Relaxed structures from a DFT study of WI4 adsorbed on W(110)

They can include metastable forms and reference structures, such as a clean host or a free molecule. Learned potentials proposed many of the starting structures, and made any amorphous part.

A slab (I4W65), relaxed in rev-vdW-DF2 with the first 32 atoms held:
69
Lattice="10.9878 0 0 -3.6626 10.3594 0 0 0 22.5" pbc="T T F"
W 0 0 6
W 2.747 0 6
W 5.494 0 6
W 8.241 0 6
W -0.916 2.59 6
W 1.831 2.59 6
W 4.578 2.59 6
W 7.325 2.59 6
W -1.831 5.18 6
W 0.916 5.18 6
W 3.663 5.18 6
W 6.41 5.18 6
W -2.747 7.769 6
W 0 7.769 6
W 2.747 7.769 6
W 5.494 7.769 6
W 0.916 1.295 8.243
W 3.663 1.295 8.243
W 6.41 1.295 8.243
W 9.156 1.295 8.243
W 0 3.885 8.243
W 2.747 3.885 8.243
W 5.494 3.885 8.243
W 8.241 3.885 8.243
W -0.916 6.475 8.243
W 1.831 6.475 8.243
W 4.578 6.475 8.243
W 7.325 6.475 8.243
W -1.831 9.064 8.243
W 0.916 9.064 8.243
W 3.663 9.064 8.243
W 6.41 9.064 8.243
W 2.747 0 10.5
W 5.489 0.004 10.496
W 10.983 0 10.484
W -0.913 2.588 10.488
W 1.83 2.594 10.484
W 4.579 2.593 10.486
W 7.33 2.594 10.474
W 0.928 5.203 10.463
W 3.659 5.183 10.489
W 6.413 5.177 10.491
W 9.154 5.173 10.474
W -0.005 7.772 10.496
W 2.736 7.777 10.524
W 5.489 7.772 10.489
W 8.239 7.768 10.486
W 4.56 10.34 10.462
W 6.377 1.332 12.638
W -0.961 6.491 12.637
W 3.619 1.314 12.657
W 9.159 1.29 12.673
W 0.005 3.884 12.674
W 2.763 3.885 12.653
W 5.488 3.893 12.653
W 8.228 3.894 12.734
W 1.878 6.427 12.678
W 4.573 6.478 12.673
W 7.315 6.478 12.652
W 3.723 9.036 12.679
W 6.415 9.05 12.652
W -1.864 9.099 12.656
W 0.922 1.291 12.765
W 0.894 9.081 12.757
W -0.907 2.583 14.614
I 0.391 7.17 14.994
I 2.533 10.191 14.996
I 1.158 1.122 15.645
I 8.007 4.03 15.627

A slab (I4W65), relaxed in rev-vdW-DF2 with the first 32 atoms held:
69
Lattice="10.9878 0 0 -3.6626 10.3594 0 0 0 22.5" pbc="T T F"
W 0 0 6
W 2.747 0 6
W 5.494 0 6
W 8.241 0 6
W -0.916 2.59 6
W 1.831 2.59 6
W 4.578 2.59 6
W 7.325 2.59 6
W -1.831 5.18 6
W 0.916 5.18 6
W 3.663 5.18 6
W 6.41 5.18 6
W -2.747 7.769 6
W 0 7.769 6
W 2.747 7.769 6
W 5.494 7.769 6
W 0.916 1.295 8.243
W 3.663 1.295 8.243
W 6.41 1.295 8.243
W 9.156 1.295 8.243
W 0 3.885 8.243
W 2.747 3.885 8.243
W 5.494 3.885 8.243
W 8.241 3.885 8.243
W -0.916 6.475 8.243
W 1.831 6.475 8.243
W 4.578 6.475 8.243
W 7.325 6.475 8.243
W -1.831 9.064 8.243
W 0.916 9.064 8.243
W 3.663 9.064 8.243
W 6.41 9.064 8.243
W 2.765 0.006 10.486
W 5.513 0.03 10.466
W 8.248 0.001 10.501
W -0.904 2.583 10.494
W 1.837 2.584 10.494
W 4.587 2.595 10.492
W 7.335 2.605 10.489
W 0.91 5.185 10.494
W 3.651 5.186 10.494
W 6.399 5.165 10.489
W 9.148 5.174 10.492
W 8.222 7.74 10.466
W -0.018 7.763 10.486
W 2.751 7.772 10.485
W 5.486 7.769 10.501
W 7.321 10.357 10.485
W 0.006 3.884 12.644
W 2.741 3.885 12.644
W -1.876 9.042 12.63
W 0.961 9.086 12.629
W 0.895 1.324 12.705
W 3.646 1.296 12.709
W 6.406 1.312 12.677
W 9.18 1.299 12.661
W 5.487 3.876 12.652
W 8.248 3.894 12.652
W 1.852 6.445 12.705
W -0.898 6.473 12.708
W 4.555 6.471 12.661
W 7.329 6.457 12.677
W 3.706 9.033 12.701
W 6.366 9.096 12.701
W -0.458 9.068 14.716
I 7.631 8.145 15.073
I 2.444 9.986 15.072
I 2.364 1.294 15.324
I 0.385 6.483 15.324

A slab (I4W65), relaxed in rev-vdW-DF2 with the first 32 atoms held:
69
Lattice="10.9878 0 0 -3.6626 10.3594 0 0 0 22.5" pbc="T T F"
W 0 0 6
W 2.747 0 6
W 5.494 0 6
W 8.241 0 6
W -0.916 2.59 6
W 1.831 2.59 6
W 4.578 2.59 6
W 7.325 2.59 6
W -1.831 5.18 6
W 0.916 5.18 6
W 3.663 5.18 6
W 6.41 5.18 6
W -2.747 7.769 6
W 0 7.769 6
W 2.747 7.769 6
W 5.494 7.769 6
W 0.916 1.295 8.243
W 3.663 1.295 8.243
W 6.41 1.295 8.243
W 9.156 1.295 8.243
W 0 3.885 8.243
W 2.747 3.885 8.243
W 5.494 3.885 8.243
W 8.241 3.885 8.243
W -0.916 6.475 8.243
W 1.831 6.475 8.243
W 4.578 6.475 8.243
W 7.325 6.475 8.243
W -1.831 9.064 8.243
W 0.916 9.064 8.243
W 3.663 9.064 8.243
W 6.41 9.064 8.243
W 0.022 0.022 10.457
W 2.746 0 10.469
W -0.916 2.598 10.485
W 1.828 2.593 10.508
W 4.579 2.584 10.486
W 7.323 2.591 10.493
W 3.657 5.149 10.459
W 0.916 5.194 10.481
W 6.409 5.181 10.476
W 9.153 5.187 10.508
W -2.745 7.775 10.499
W -0.008 7.776 10.497
W 2.748 7.761 10.481
W 5.489 7.77 10.479
W 1.834 10.354 10.497
W 4.572 10.354 10.48
W 9.134 1.335 12.646
W 1.806 6.479 12.639
W 0.926 9.072 12.643
W 6.4 9.087 12.648
W 0.95 1.24 12.658
W 3.675 1.282 12.664
W 6.437 1.285 12.661
W -0.007 3.908 12.692
W 2.714 3.923 12.659
W 5.529 3.864 12.672
W 8.196 3.912 12.66
W -0.88 6.426 12.703
W 4.563 6.472 12.657
W -1.842 9.073 12.686
W 7.298 6.485 12.766
W 3.653 9.056 12.799
W 5.364 7.851 14.518
I -0.414 2.213 14.972
I 4.054 2.949 14.991
I -2.068 7.39 15.072
I 3.239 9.365 15.639

A slab (I4W65), relaxed in rev-vdW-DF2 with the first 32 atoms held:
69
Lattice="10.9878 0 0 -3.6626 10.3594 0 0 0 22.5" pbc="T T F"
W 0 0 6
W 2.747 0 6
W 5.494 0 6
W 8.241 0 6
W -0.916 2.59 6
W 1.831 2.59 6
W 4.578 2.59 6
W 7.325 2.59 6
W -1.831 5.18 6
W 0.916 5.18 6
W 3.663 5.18 6
W 6.41 5.18 6
W -2.747 7.769 6
W 0 7.769 6
W 2.747 7.769 6
W 5.494 7.769 6
W 0.916 1.295 8.243
W 3.663 1.295 8.243
W 6.41 1.295 8.243
W 9.156 1.295 8.243
W 0 3.885 8.243
W 2.747 3.885 8.243
W 5.494 3.885 8.243
W 8.241 3.885 8.243
W -0.916 6.475 8.243
W 1.831 6.475 8.243
W 4.578 6.475 8.243
W 7.325 6.475 8.243
W -1.831 9.064 8.243
W 0.916 9.064 8.243
W 3.663 9.064 8.243
W 6.41 9.064 8.243
W 0.005 0.019 10.488
W 5.491 0.006 10.485
W 8.252 0.005 10.482
W -0.906 2.607 10.478
W 1.847 2.585 10.489
W 4.601 2.588 10.482
W 7.336 2.59 10.491
W 0.905 5.178 10.495
W 3.655 5.173 10.488
W 6.408 5.183 10.502
W 9.137 5.191 10.48
W 2.727 7.745 10.459
W -0.01 7.771 10.493
W 5.479 7.762 10.484
W 8.237 7.758 10.482
W -0.907 10.358 10.497
W 0.015 3.884 12.625
W 2.744 3.884 12.643
W 5.469 3.872 12.638
W 3.617 9.057 12.648
W 3.706 1.281 12.693
W 6.406 1.271 12.711
W 9.196 1.291 12.715
W 0.899 1.352 12.683
W 8.225 3.888 12.676
W 1.88 6.437 12.67
W -0.932 6.498 12.691
W 4.57 6.476 12.696
W 7.363 6.473 12.695
W 0.914 9.04 12.687
W -1.835 9.082 12.662
W 6.421 9.071 12.701
W 4.889 9.993 14.586
I 2.2 0.428 15.001
I 0.607 7.302 15.021
I 5.962 7.337 15.144
I 7.775 2.295 15.165

A slab (I4W65), relaxed in rev-vdW-DF2 with the first 32 atoms held:
69
Lattice="10.9878 0 0 -3.6626 10.3594 0 0 0 22.5" pbc="T T F"
W 0 0 6
W 2.747 0 6
W 5.494 0 6
W 8.241 0 6
W -0.916 2.59 6
W 1.831 2.59 6
W 4.578 2.59 6
W 7.325 2.59 6
W -1.831 5.18 6
W 0.916 5.18 6
W 3.663 5.18 6
W 6.41 5.18 6
W -2.747 7.769 6
W 0 7.769 6
W 2.747 7.769 6
W 5.494 7.769 6
W 0.916 1.295 8.243
W 3.663 1.295 8.243
W 6.41 1.295 8.243
W 9.156 1.295 8.243
W 0 3.885 8.243
W 2.747 3.885 8.243
W 5.494 3.885 8.243
W 8.241 3.885 8.243
W -0.916 6.475 8.243
W 1.831 6.475 8.243
W 4.578 6.475 8.243
W 7.325 6.475 8.243
W -1.831 9.064 8.243
W 0.916 9.064 8.243
W 3.663 9.064 8.243
W 6.41 9.064 8.243
W 2.752 0.004 10.496
W 8.254 -0.001 10.491
W 10.984 0.003 10.489
W 1.826 2.586 10.496
W 4.581 2.587 10.489
W 7.312 2.59 10.49
W 10.063 2.592 10.489
W -1.83 5.177 10.482
W 0.903 5.177 10.477
W 3.649 5.17 10.476
W 6.396 5.177 10.499
W -2.734 7.779 10.476
W 0.012 7.772 10.477
W 2.745 7.772 10.482
W 5.508 7.772 10.499
W 1.84 10.358 10.489
W 0.914 1.303 12.649
W 3.665 1.287 12.649
W 2.741 3.877 12.643
W -1.825 9.073 12.643
W 6.405 1.29 12.652
W 9.161 1.3 12.652
W 0.037 3.873 12.654
W 8.29 3.854 12.675
W -0.886 6.478 12.674
W 1.801 6.471 12.673
W 4.563 6.465 12.67
W 7.34 6.484 12.669
W 0.879 9.077 12.654
W 3.613 9.096 12.675
W 5.485 3.865 12.752
W 6.418 9.085 12.752
W 5.952 6.474 14.793
I 8.701 5.512 15.053
I 3.2 7.436 15.052
I 5.136 3.967 15.596
I 6.765 8.982 15.596
